Relaxed structures from a DFT study of these cases:
- Zn on In's site with added H near the interface of amorphous Al2O3 on bixbyite In2O3(001)
- Zn on In's site near the interface of amorphous Al2O3 on bixbyite In2O3(001)

They can include metastable forms and reference structures, such as a clean host or a free molecule. Learned potentials proposed many of the starting structures, and made any amorphous part.

A periodic cell (Al44HIn47O138Zn), relaxed in r2SCAN:
231
Lattice="10.1571 0 0 0 10.1571 0 0 0 26.5713" pbc="T T T"
O 6.489 4.03 0.124
O 1.963 4.529 0.251
O 3.88 9.478 0.343
In 2.677 7.772 0.94
In 7.877 2.697 1.111
In 0.088 4.968 1.068
In 7.603 7.758 1.132
In 0.214 9.833 1.058
In 5.291 0.579 1.242
In 2.707 2.798 1.219
In 5.347 5.438 1.248
O 9.316 1.242 2.086
O 1.193 6.444 2.139
O 6.312 9.102 2.127
O 4.2 4.041 2.223
O 4.007 6.798 2.327
O 1.719 9.172 2.407
O 3.661 1.347 2.537
O 8.741 4.143 2.478
O 6.795 6.344 2.524
O 9.073 8.656 2.471
O 6.504 1.746 2.62
O 1.369 3.642 2.664
In 7.827 0.127 3.319
In 2.655 5.251 3.307
In 9.977 2.685 3.67
In 0.479 7.768 3.656
In 5.523 7.767 3.662
In 4.915 2.685 3.757
In 2.664 0.161 3.981
In 7.794 5.231 4.06
O 4.007 8.729 4.746
O 1.354 1.719 4.82
O 6.443 3.686 4.82
O 9.107 6.815 4.844
O 8.743 1.287 4.855
O 3.655 4.145 4.9
O 1.728 6.361 4.875
O 6.792 9.196 4.851
O 6.325 6.444 5.243
O 1.255 9.12 5.208
O 4.097 1.339 5.27
O 9.21 4.045 5.264
In 0.163 0.527 6.208
In 2.689 2.71 6.229
In 7.779 2.702 6.226
In 5.216 4.901 6.239
In 0.168 5.587 6.234
In 2.686 7.777 6.202
In 7.74 7.783 6.223
In 5.226 9.973 6.204
O 9.175 9.149 7.133
O 6.335 1.372 7.174
O 1.274 4.055 7.204
O 4.094 6.438 7.194
O 6.809 4.139 7.544
O 3.639 9.21 7.536
O 1.717 1.288 7.582
O 9.119 1.732 7.634
O 1.35 6.825 7.64
O 6.407 8.76 7.623
O 4.037 3.661 7.667
O 8.771 6.405 7.665
In 7.749 0.183 8.395
In 2.685 5.227 8.454
In 9.99 7.877 8.675
In 0.497 2.717 8.787
In 5.58 2.704 8.781
In 4.849 7.797 8.753
In 2.679 0.166 9.107
In 7.767 5.213 9.108
O 6.405 6.836 9.824
O 6.812 1.278 9.947
O 4.021 1.73 9.914
O 9.138 3.686 9.864
O 1.312 8.742 9.882
O 8.726 9.153 9.897
O 1.742 4.092 9.985
O 3.636 6.38 9.958
O 6.362 4.063 10.303
O 4.07 9.149 10.322
O 1.252 1.334 10.354
O 9.007 6.29 10.647
In 5.18 0.559 11.33
In 2.686 2.667 11.347
In 7.831 2.747 11.286
Zn 0.342 4.709 11.344
In 5.241 5.607 11.286
In 2.658 7.785 11.303
In 7.616 7.895 11.28
In 0.112 9.995 11.322
H 8.701 5.746 11.408
O 4.149 4.026 12.162
O 1.221 6.381 12.293
O 6.234 9.175 12.264
O 9.179 1.381 12.381
O 6.433 1.845 12.624
O 8.798 4.185 12.6
O 6.785 6.387 12.603
O 9.059 8.788 12.632
O 4.022 6.871 12.686
O 1.667 9.175 12.651
O 3.633 1.289 12.842
O 1.398 3.598 12.772
In 2.71 5.258 13.364
In 7.654 0.162 13.457
In 0.384 7.699 13.752
In 4.923 2.746 13.855
In 10.001 2.752 13.905
In 5.493 7.736 13.954
In 7.877 5.306 14.14
In 2.552 0.049 14.276
O 3.829 4.267 14.803
O 8.915 6.982 14.863
O 6.971 8.955 14.885
O 4.146 9.035 15.014
O 1.062 1.403 15.074
O 6.715 3.572 15.083
O 8.679 1.127 15.206
O 5.813 1.233 15.19
O 2.122 6.281 15.231
O 9.332 4.156 15.341
O 6.114 6.149 15.258
O 1.09 8.884 15.419
Al 7.255 2.007 15.789
Al 8.001 8.071 15.945
Al 4.78 0.139 16.086
Al 10.136 0.169 16.082
O 3.352 1.174 16.26
Al 6.029 4.74 16.255
Al 3.053 4.935 16.269
O 1.602 3.868 16.408
Al 1.665 7.319 16.636
Al 1.915 2.088 16.715
Al 0.057 4.776 16.717
O 9.136 9.062 16.922
O 4.632 4.09 17.114
O 0.113 6.509 17.194
O 7.465 4.873 17.39
O 7.067 7.603 17.357
O 0.632 1.075 17.523
O 7.303 2.062 17.555
O 2.859 6.13 17.622
O 5.58 9.896 17.58
O 1.467 8.51 18.007
O 9.769 3.939 18.317
Al 8.004 3.473 18.411
Al 7.593 6.318 18.398
Al 9.87 8.129 18.353
O 2.45 2.774 18.465
Al 4.17 3.198 18.551
Al 5.86 8.297 18.57
Al 6.517 0.811 18.712
O 4.148 8 18.973
Al 0.761 0.701 19.262
Al 2.599 8.714 19.337
O 5.017 1.814 19.377
Al 1.098 3.584 19.353
Al 3.383 6.231 19.375
O 6.209 6.59 19.395
O 8.904 6.948 19.447
O 4.288 4.566 19.648
O 6.822 9.404 19.598
O 9.747 9.529 19.606
O 6.937 3.908 19.72
O 2.463 0.265 19.758
O 7.725 1.444 20.036
O 0.306 2.185 20.164
O 1.885 4.858 20.275
O 2.109 7.315 20.28
Al 5.946 5.311 20.592
Al 8.242 9.83 20.654
Al 3.938 1.014 20.766
Al 6.493 2.564 20.909
O 4.295 6.268 21.208
Al 8.57 6.781 21.248
Al 3.686 4.246 21.412
O 3.105 2.477 21.509
Al 9.267 2.266 21.553
Al 1.665 6.168 21.626
O 5.543 1.222 21.73
O 7.311 5.676 21.734
O 5.449 3.945 21.783
O 7.905 8.369 21.795
O 3.747 9.499 21.77
O 9.175 0.536 22.014
O 10.057 6.118 21.996
O 7.763 2.947 22.101
Al 3.997 7.723 22.188
O 0.155 3.389 22.498
O 2.51 4.678 22.711
Al 1.835 2.858 22.812
O 2.403 7.357 22.849
O 1.499 0.975 22.942
Al 6.942 4.238 23.077
Al 2.943 0.001 23.197
Al 6.952 8.294 23.337
Al 0.011 0.081 23.395
Al 9.961 4.955 23.394
Al 5.741 1.189 23.473
O 5.227 7.741 23.485
O 0.117 8.577 23.95
O 6.91 10.022 23.977
O 4.119 0.924 24.12
O 6.174 2.732 24.162
O 8.439 4.671 24.165
O 6.13 5.392 24.167
O 7.957 7.377 24.435
Al 1.763 7.709 24.528
O 1.665 3.15 24.596
O 0.856 5.882 24.556
O 2.504 9.355 24.652
O 9.499 1.058 24.779
Al 4.839 6.366 24.883
Al 2.337 4.873 25.129
O 4.12 4.593 25.31
Al 7.498 5.795 25.256
Al 7.934 0.355 25.371
O 3.143 6.819 25.436
Al 9.459 7.772 25.388
Al 0.476 2.255 25.569
Al 5.28 3.278 25.571
Al 3.238 0.477 25.744
O 6.029 6.741 26.286
O 0.885 8.078 26.323
O 8.619 9.149 26.305
O 4.231 2.014 26.428
O 1.602 1.176 26.523
O 6.953 1.175 26.517
O 8.798 6.341 26.541
O 9.598 3.228 26.556

A periodic cell (Al44HIn47O138Zn, charge +2), relaxed in r2SCAN:
231
Lattice="10.1571 0 0 0 10.1571 0 0 0 26.5713" pbc="T T T"
O 9.627 3.225 0.001
O 6.502 4.024 0.138
O 1.988 4.537 0.292
O 3.898 9.481 0.355
In 2.702 7.778 0.938
In 7.898 2.698 1.113
In 0.096 4.973 1.072
In 7.616 7.758 1.131
In 0.235 9.834 1.059
In 5.318 0.578 1.237
In 2.721 2.787 1.226
In 5.368 5.437 1.255
O 9.338 1.239 2.112
O 6.33 9.1 2.141
O 4.215 4.043 2.23
O 1.2 6.441 2.157
O 4.022 6.8 2.338
O 1.733 9.169 2.421
O 3.683 1.34 2.546
O 8.761 4.139 2.5
O 6.812 6.346 2.542
O 9.086 8.649 2.488
O 6.532 1.74 2.632
O 1.398 3.627 2.691
In 7.847 0.119 3.313
In 2.664 5.256 3.29
In 4.935 2.68 3.735
In 9.993 2.682 3.671
In 0.495 7.767 3.656
In 5.538 7.765 3.659
In 2.679 0.156 3.976
In 7.811 5.234 4.066
O 1.357 1.707 4.839
O 6.446 3.69 4.818
O 4.027 8.727 4.762
O 8.761 1.267 4.892
O 3.664 4.151 4.899
O 1.748 6.354 4.896
O 9.131 6.817 4.887
O 6.816 9.2 4.869
O 1.269 9.114 5.225
O 4.119 1.346 5.278
O 9.212 4.04 5.297
O 6.348 6.45 5.273
In 0.17 0.505 6.212
In 2.704 2.718 6.185
In 7.766 2.675 6.185
In 5.196 4.909 6.204
In 0.186 5.589 6.236
In 2.698 7.78 6.204
In 7.773 7.804 6.224
In 5.244 9.967 6.187
O 6.352 1.349 7.199
O 1.299 4.063 7.215
O 4.116 6.44 7.229
O 9.199 9.158 7.201
O 6.754 4.095 7.523
O 3.67 9.214 7.545
O 1.744 1.279 7.567
O 6.434 8.747 7.645
O 9.107 1.788 7.727
O 3.999 3.666 7.692
O 8.773 6.402 7.74
O 1.361 6.832 7.663
In 7.752 0.16 8.43
In 2.677 5.254 8.465
In 4.883 7.811 8.745
In 0.644 2.702 8.75
In 5.529 2.675 8.757
In 10.026 7.86 8.759
H 8.563 2.966 8.92
In 7.573 5.28 9.001
In 2.719 0.195 9.09
O 8.91 3.601 9.599
O 6.488 6.862 9.889
O 1.354 8.863 9.86
O 6.8 1.315 9.964
O 3.998 1.759 9.962
O 1.621 4.144 10.037
O 3.659 6.397 9.977
O 8.717 9.165 9.96
O 6.307 4.09 10.297
O 4.117 9.162 10.309
O 1.248 1.401 10.39
O 9.711 6.613 10.76
In 2.666 7.873 11.247
In 7.711 2.755 11.348
In 5.2 5.613 11.32
In 0.103 10.035 11.332
In 5.163 0.554 11.359
In 2.664 2.715 11.395
Zn 0.231 4.669 11.409
In 7.699 7.864 11.376
O 0.678 6.662 11.792
O 4.131 4.043 12.255
O 6.22 9.148 12.281
O 9.145 1.427 12.37
O 8.786 4.173 12.512
O 6.736 6.39 12.605
O 6.37 1.828 12.664
O 3.88 6.862 12.694
O 9.043 8.87 12.69
O 1.655 9.149 12.653
O 1.385 3.754 12.825
O 3.575 1.314 12.866
In 7.61 0.165 13.495
In 2.733 5.254 13.508
In 0.322 7.769 13.823
In 4.881 2.719 13.929
In 9.974 2.752 13.91
In 5.452 7.74 13.977
In 7.853 5.31 14.109
In 2.51 0.052 14.303
O 8.812 7.015 14.831
O 3.85 4.301 14.922
O 1.74 6.504 14.878
O 6.9 8.976 14.926
O 4.096 9.008 15.022
O 1.019 1.445 15.069
O 6.699 3.558 15.073
O 8.644 1.133 15.209
O 5.776 1.222 15.214
O 6.072 6.119 15.229
O 9.304 4.185 15.278
O 1.032 8.995 15.436
Al 7.22 1.997 15.811
Al 7.948 8.082 15.965
Al 4.755 0.102 16.102
Al 10.081 0.188 16.108
O 3.32 1.164 16.209
O 1.57 3.86 16.335
Al 6.052 4.735 16.267
Al 3.154 4.655 16.493
Al 1.612 7.298 16.553
Al 1.876 2.061 16.697
Al 0.015 4.766 16.684
O 9.095 9.059 16.937
O 0.086 6.49 17.139
O 4.717 3.982 17.187
O 7.482 4.857 17.387
O 7.029 7.559 17.351
O 0.619 1.071 17.537
O 2.841 6.099 17.452
O 7.286 2.038 17.563
O 5.55 9.87 17.596
O 1.469 8.455 17.968
O 9.761 3.901 18.267
O 2.47 2.827 18.389
Al 7.996 3.442 18.422
Al 7.606 6.302 18.407
Al 9.871 8.128 18.357
Al 4.207 3.133 18.642
Al 5.846 8.254 18.584
Al 6.518 0.772 18.726
O 4.123 7.911 18.907
Al 0.765 0.692 19.283
Al 1.085 3.593 19.319
Al 2.61 8.702 19.295
O 5.019 1.749 19.402
Al 3.289 6.182 19.354
O 6.233 6.577 19.414
O 8.925 6.936 19.437
O 6.827 9.368 19.596
O 9.759 9.518 19.603
O 2.479 0.254 19.727
O 6.921 3.886 19.718
O 4.266 4.554 19.661
O 7.729 1.421 20.028
O 1.839 4.949 20.126
O 0.329 2.196 20.156
O 2.118 7.343 20.282
Al 5.966 5.319 20.616
Al 8.251 9.816 20.662
Al 3.963 0.981 20.801
Al 6.527 2.545 20.933
O 4.311 6.245 21.228
Al 8.592 6.776 21.255
O 3.135 2.479 21.493
Al 3.755 4.246 21.45
Al 9.306 2.261 21.572
Al 1.674 6.175 21.612
O 7.342 5.664 21.74
O 5.572 1.212 21.751
O 5.488 3.934 21.797
O 7.922 8.362 21.8
O 3.763 9.493 21.773
O 9.209 0.528 22.005
O 10.076 6.115 22.001
O 7.799 2.94 22.105
Al 4.016 7.709 22.196
O 0.179 3.386 22.502
O 2.483 4.682 22.615
Al 1.858 2.861 22.806
O 1.527 0.978 22.944
O 2.42 7.353 22.852
Al 6.984 4.229 23.095
Al 2.963 10.147 23.21
Al 6.973 8.29 23.349
Al 0.037 0.078 23.398
Al 9.997 4.955 23.403
Al 5.766 1.181 23.494
O 5.247 7.735 23.493
O 0.14 8.575 23.959
O 6.936 10.016 23.989
O 4.138 0.921 24.128
O 6.205 2.727 24.173
O 8.474 4.668 24.177
O 6.159 5.385 24.179
O 7.98 7.377 24.447
Al 1.784 7.705 24.53
O 1.69 3.178 24.595
O 0.889 5.884 24.568
O 2.523 9.35 24.665
O 9.525 1.062 24.778
Al 4.865 6.366 24.886
Al 2.353 4.891 25.182
O 4.132 4.591 25.292
Al 7.528 5.794 25.262
Al 7.962 0.355 25.377
Al 9.482 7.776 25.398
O 3.164 6.815 25.453
Al 0.5 2.264 25.563
Al 5.298 3.281 25.572
Al 3.258 0.478 25.75
O 6.051 6.74 26.298
O 0.905 8.078 26.339
O 8.646 9.152 26.319
O 4.253 2.016 26.437
O 1.622 1.183 26.526
O 6.983 1.169 26.53
O 8.819 6.34 26.553

A periodic cell (Al44HIn47O138Zn, charge +2), relaxed in r2SCAN:
231
Lattice="10.1571 0 0 0 10.1571 0 0 0 26.5713" pbc="T T T"
O 6.497 4.024 0.132
O 1.984 4.536 0.289
O 3.891 9.479 0.35
In 2.696 7.776 0.943
In 7.891 2.695 1.109
In 0.093 4.97 1.076
In 7.614 7.754 1.131
In 0.23 9.832 1.058
In 5.31 0.575 1.236
In 2.718 2.785 1.227
In 5.364 5.432 1.257
O 9.331 1.238 2.096
O 6.325 9.096 2.133
O 4.209 4.039 2.236
O 1.196 6.44 2.157
O 4.018 6.795 2.335
O 1.728 9.169 2.421
O 3.675 1.337 2.545
O 8.755 4.135 2.495
O 6.809 6.341 2.538
O 9.083 8.647 2.484
O 6.52 1.737 2.626
O 1.387 3.627 2.684
In 7.839 0.117 3.306
In 2.658 5.25 3.295
In 4.923 2.673 3.745
In 9.986 2.677 3.666
In 0.49 7.766 3.659
In 5.536 7.761 3.655
In 2.671 0.159 3.981
In 7.806 5.225 4.065
O 1.351 1.712 4.841
O 6.441 3.683 4.813
O 4.021 8.723 4.754
O 8.752 1.266 4.867
O 3.644 4.141 4.91
O 1.743 6.349 4.899
O 9.127 6.807 4.88
O 6.812 9.191 4.863
O 1.267 9.113 5.226
O 4.1 1.345 5.286
O 9.215 4.035 5.293
O 6.341 6.443 5.266
In 0.162 0.508 6.208
In 2.678 2.717 6.217
In 7.771 2.671 6.189
In 5.187 4.905 6.2
In 0.184 5.584 6.242
In 2.7 7.775 6.202
In 7.768 7.787 6.22
In 5.239 9.963 6.175
O 6.343 1.341 7.181
O 4.113 6.434 7.227
O 9.2 9.132 7.182
O 1.268 4.066 7.27
O 6.744 4.09 7.499
O 3.668 9.213 7.536
O 1.704 1.313 7.593
O 6.437 8.743 7.636
O 9.104 1.728 7.659
O 3.992 3.666 7.701
O 8.791 6.392 7.736
O 1.377 6.828 7.671
In 7.763 0.159 8.402
In 2.675 5.239 8.483
In 5.549 2.664 8.728
In 4.901 7.8 8.728
In 10.039 7.866 8.732
In 0.47 2.723 8.77
In 7.648 5.183 8.989
In 2.71 0.213 9.06
O 9.032 3.762 9.786
O 1.361 8.874 9.849
O 6.801 1.275 9.946
O 4.015 1.749 9.937
O 6.535 6.818 9.859
O 8.73 9.145 9.945
O 3.676 6.406 9.969
O 1.647 4.154 10.119
O 6.299 4.05 10.283
O 4.131 9.172 10.285
O 1.228 1.421 10.389
O 9.831 6.656 10.85
Zn 0.015 4.685 11.154
In 2.685 7.897 11.223
In 5.189 0.554 11.324
In 2.693 2.715 11.319
In 7.771 2.741 11.251
In 5.243 5.616 11.268
In 7.71 7.857 11.348
In 0.115 10.028 11.317
O 0.797 6.632 11.883
O 4.098 4.098 12.222
O 6.229 9.143 12.267
O 9.129 1.396 12.356
O 6.399 1.852 12.621
O 8.855 4.139 12.576
O 6.772 6.377 12.588
O 1.669 9.17 12.646
O 3.947 6.926 12.662
O 9.05 8.858 12.678
O 3.578 1.353 12.856
O 1.541 3.542 13.133
In 7.608 0.161 13.462
In 2.807 5.37 13.47
H 2.046 3.079 13.827
In 0.33 7.773 13.813
In 4.926 2.742 13.878
In 9.811 2.696 13.956
In 5.483 7.759 13.966
In 7.87 5.319 14.108
In 2.517 0.058 14.292
O 8.824 7.019 14.839
O 3.782 4.25 14.877
O 1.765 6.51 14.874
O 6.922 8.986 14.918
O 4.103 9.011 15.011
O 1.012 1.458 15.065
O 6.696 3.553 15.07
O 8.631 1.14 15.205
O 5.76 1.22 15.189
O 6.045 6.099 15.203
O 9.277 4.182 15.322
O 1.038 8.997 15.43
Al 7.191 1.985 15.814
Al 7.963 8.091 15.966
Al 4.744 0.108 16.096
Al 10.095 0.183 16.113
O 3.304 1.156 16.212
O 1.563 3.859 16.35
Al 6.065 4.737 16.271
Al 3.145 4.664 16.465
Al 1.622 7.303 16.554
Al 1.872 2.063 16.716
Al 0.013 4.766 16.706
O 9.101 9.065 16.94
O 0.096 6.493 17.14
O 4.705 3.984 17.157
O 7.026 7.556 17.337
O 7.48 4.858 17.392
O 2.848 6.105 17.439
O 0.611 1.073 17.542
O 7.273 2.041 17.56
O 5.552 9.874 17.583
O 1.471 8.464 17.962
O 9.758 3.905 18.284
O 2.467 2.82 18.396
Al 7.994 3.438 18.428
Al 7.604 6.307 18.405
Al 9.878 8.127 18.361
Al 4.205 3.14 18.627
Al 5.843 8.256 18.575
Al 6.509 0.774 18.726
O 4.121 7.918 18.899
Al 0.76 0.692 19.29
Al 1.087 3.59 19.33
Al 2.608 8.706 19.295
O 5.012 1.752 19.391
Al 3.294 6.188 19.351
O 6.227 6.582 19.405
O 8.923 6.938 19.433
O 4.269 4.56 19.644
O 6.824 9.369 19.587
O 9.757 9.517 19.605
O 2.474 0.257 19.725
O 6.913 3.888 19.713
O 7.722 1.425 20.02
O 1.849 4.945 20.129
O 0.325 2.194 20.161
O 2.107 7.342 20.269
Al 5.961 5.322 20.61
Al 8.246 9.818 20.66
Al 3.957 0.987 20.796
Al 6.522 2.551 20.931
O 4.302 6.253 21.212
Al 8.59 6.778 21.254
Al 3.744 4.248 21.437
O 3.128 2.483 21.484
Al 9.304 2.264 21.579
Al 1.673 6.178 21.612
O 5.566 1.216 21.743
O 7.337 5.666 21.731
O 5.479 3.939 21.788
O 7.916 8.364 21.794
O 3.759 9.495 21.765
O 9.202 0.53 22.003
O 10.074 6.116 21.995
O 7.794 2.944 22.099
Al 4.014 7.712 22.194
O 0.178 3.391 22.499
O 2.483 4.684 22.613
Al 1.857 2.864 22.807
O 2.416 7.358 22.845
O 1.522 0.979 22.936
Al 6.977 4.231 23.093
Al 2.958 10.148 23.205
Al 6.969 8.292 23.347
Al 0.033 0.078 23.397
Al 9.993 4.958 23.402
Al 5.761 1.182 23.49
O 5.244 7.737 23.487
O 0.135 8.575 23.954
O 6.933 10.019 23.982
O 4.132 0.923 24.121
O 6.197 2.731 24.164
O 8.468 4.67 24.17
O 6.154 5.389 24.171
O 7.977 7.376 24.442
Al 1.78 7.705 24.529
O 1.686 3.178 24.592
O 0.886 5.885 24.561
O 2.518 9.351 24.659
O 9.52 1.064 24.773
Al 4.86 6.362 24.887
Al 2.351 4.893 25.182
O 4.129 4.589 25.288
Al 7.521 5.795 25.261
Al 7.957 0.356 25.375
O 3.159 6.813 25.446
Al 9.477 7.776 25.396
Al 0.495 2.265 25.563
Al 5.292 3.277 25.57
Al 3.251 0.478 25.748
O 6.047 6.735 26.295
O 0.903 8.077 26.333
O 8.64 9.152 26.314
O 4.246 2.015 26.433
O 1.618 1.183 26.522
O 6.972 1.171 26.52
O 8.816 6.34 26.548
O 9.619 3.229 26.565

A periodic cell (Al44HIn47O138Zn, charge +2), relaxed in r2SCAN:
231
Lattice="10.1571 0 0 0 10.1571 0 0 0 26.5713" pbc="T T T"
O 6.512 4.036 0.133
O 2.011 4.53 0.305
O 3.917 9.494 0.355
In 2.724 7.79 0.948
In 7.915 2.707 1.11
In 0.117 4.976 1.086
In 7.637 7.767 1.137
In 0.253 9.846 1.062
In 5.337 0.588 1.238
In 2.738 2.783 1.242
In 5.393 5.443 1.273
O 9.352 1.248 2.102
O 6.346 9.107 2.14
O 4.233 4.046 2.234
O 1.223 6.449 2.156
O 4.042 6.805 2.344
O 1.75 9.178 2.42
O 3.7 1.341 2.548
O 8.773 4.144 2.494
O 6.835 6.355 2.546
O 9.105 8.66 2.487
O 6.544 1.749 2.63
O 1.407 3.636 2.694
In 7.859 0.127 3.314
In 2.682 5.259 3.299
In 4.946 2.681 3.747
In 10.003 2.685 3.672
In 0.51 7.774 3.657
In 5.556 7.772 3.663
In 2.691 0.162 3.981
In 7.826 5.234 4.067
O 1.368 1.708 4.832
O 6.462 3.69 4.82
O 4.038 8.729 4.761
O 8.77 1.273 4.877
O 3.672 4.15 4.901
O 1.763 6.363 4.894
O 9.143 6.82 4.877
O 6.828 9.199 4.87
O 1.281 9.119 5.226
O 4.12 1.347 5.282
O 9.226 4.045 5.287
O 6.361 6.449 5.267
In 0.178 0.511 6.212
In 2.697 2.718 6.197
In 7.789 2.683 6.197
In 5.22 4.906 6.203
In 0.199 5.598 6.231
In 2.709 7.786 6.207
In 7.782 7.79 6.226
In 5.25 9.966 6.184
O 6.355 1.349 7.18
O 1.287 4.066 7.208
O 4.136 6.442 7.218
O 9.212 9.138 7.19
O 6.78 4.094 7.527
O 3.68 9.215 7.547
O 1.722 1.311 7.586
O 6.447 8.744 7.644
O 9.117 1.748 7.669
O 4.028 3.663 7.663
O 8.795 6.392 7.729
O 1.381 6.837 7.669
In 7.773 0.168 8.39
In 2.708 5.241 8.427
In 0.503 2.739 8.747
In 5.546 2.668 8.731
In 4.912 7.797 8.739
In 10.028 7.861 8.749
In 7.702 5.178 9.023
In 2.704 0.204 9.069
O 6.783 1.258 9.938
O 4.006 1.744 9.941
O 9.112 3.777 9.879
O 6.538 6.808 9.878
O 1.352 8.86 9.865
O 1.757 4.108 9.972
O 3.681 6.4 9.962
O 8.725 9.2 9.958
O 6.325 4.051 10.296
O 4.116 9.153 10.301
O 1.216 1.404 10.382
O 9.646 6.665 10.776
In 7.769 2.679 11.213
Zn 0.246 4.627 11.198
In 2.669 7.864 11.224
In 5.16 0.549 11.331
In 2.657 2.698 11.347
In 5.205 5.593 11.282
In 7.674 7.905 11.345
In 0.103 10.05 11.327
O 0.628 6.617 11.785
H 8.092 5.1 11.966
O 4.104 4.037 12.231
O 6.198 9.149 12.293
O 9.167 1.52 12.412
O 8.539 4.391 12.461
O 6.397 1.841 12.618
O 6.735 6.387 12.612
O 1.272 3.763 12.746
O 3.864 6.841 12.684
O 9.018 8.924 12.694
O 1.637 9.124 12.654
O 3.559 1.304 12.854
In 7.57 0.184 13.513
In 2.688 5.229 13.454
In 0.284 7.746 13.781
In 4.884 2.711 13.876
In 10.051 2.693 13.973
In 5.428 7.73 13.957
In 2.517 0.009 14.29
In 7.76 5.341 14.268
O 1.669 6.451 14.831
O 8.773 7.044 14.841
O 3.78 4.234 14.879
O 6.865 8.971 14.941
O 4.088 8.985 15.014
O 1.034 1.363 15.093
O 6.647 3.559 15.113
O 8.642 1.127 15.233
O 5.778 1.2 15.166
O 9.282 4.159 15.223
O 5.969 6.102 15.266
O 1.015 8.928 15.451
Al 7.197 1.989 15.81
Al 7.926 8.104 15.99
Al 4.768 0.079 16.085
Al 10.084 0.147 16.127
O 3.331 1.13 16.216
O 1.514 3.781 16.31
Al 5.979 4.72 16.32
Al 3.088 4.599 16.436
Al 1.529 7.277 16.505
Al 1.889 2.001 16.73
Al 10.133 4.72 16.666
O 9.08 9.054 16.965
O 0.023 6.441 17.108
O 4.634 3.983 17.209
O 7.441 4.844 17.386
O 2.751 6.055 17.361
O 7.023 7.536 17.364
O 0.629 1.014 17.557
O 7.222 2.03 17.555
O 5.542 9.853 17.591
O 1.443 8.372 18.002
O 9.7 3.834 18.221
O 2.431 2.809 18.395
Al 7.943 3.412 18.43
Al 7.605 6.282 18.425
Al 9.845 8.124 18.387
Al 5.831 8.227 18.59
Al 6.476 0.767 18.73
Al 4.151 3.159 18.697
O 4.104 7.833 18.808
Al 3.097 6.107 19.203
Al 0.767 0.665 19.313
Al 1.019 3.578 19.284
Al 2.646 8.679 19.279
O 4.988 1.759 19.406
O 6.253 6.589 19.452
O 8.93 6.923 19.45
O 6.791 9.369 19.609
O 9.743 9.507 19.624
O 2.485 0.224 19.731
O 6.883 3.902 19.717
O 4.151 4.609 19.696
O 7.713 1.429 20
O 1.664 5.035 19.965
O 0.324 2.181 20.162
O 2.233 7.329 20.322
Al 5.994 5.37 20.689
Al 8.225 9.821 20.671
Al 3.984 0.982 20.826
Al 6.543 2.552 20.942
Al 8.61 6.787 21.276
O 4.468 6.185 21.448
O 3.177 2.496 21.511
Al 3.837 4.296 21.523
Al 9.327 2.257 21.593
Al 1.671 6.186 21.606
O 5.602 1.203 21.752
O 5.537 3.907 21.805
O 7.401 5.643 21.765
O 7.911 8.364 21.809
O 3.791 9.488 21.782
O 9.209 0.524 22.005
O 10.091 6.142 22.023
O 7.822 2.931 22.105
Al 4.047 7.694 22.24
O 0.186 3.39 22.503
O 2.432 4.697 22.505
Al 1.869 2.867 22.781
O 1.54 0.977 22.924
O 2.434 7.356 22.865
Al 7.023 4.221 23.116
Al 2.978 10.146 23.212
Al 0.051 0.079 23.398
Al 10.023 4.961 23.414
Al 6.986 8.305 23.378
Al 5.786 1.183 23.5
O 5.26 7.781 23.563
O 0.154 8.58 23.962
O 6.966 10.033 23.996
O 4.154 0.928 24.125
O 6.229 2.731 24.176
O 8.504 4.664 24.195
O 6.189 5.394 24.18
O 8.002 7.38 24.456
Al 1.802 7.712 24.544
O 1.713 3.202 24.571
O 0.919 5.885 24.575
O 2.534 9.362 24.671
O 9.55 1.077 24.772
Al 4.892 6.38 24.891
O 4.141 4.594 25.238
Al 2.37 4.908 25.212
Al 7.55 5.797 25.275
Al 7.989 0.374 25.383
Al 9.499 7.788 25.407
O 3.183 6.819 25.475
Al 0.527 2.284 25.556
Al 5.308 3.292 25.567
Al 3.277 0.491 25.751
O 6.072 6.739 26.308
O 0.924 8.086 26.34
O 8.666 9.166 26.321
O 4.269 2.03 26.434
O 1.644 1.2 26.52
O 7.001 1.182 26.529
O 9.648 3.238 26.567
O 8.842 6.349 26.561
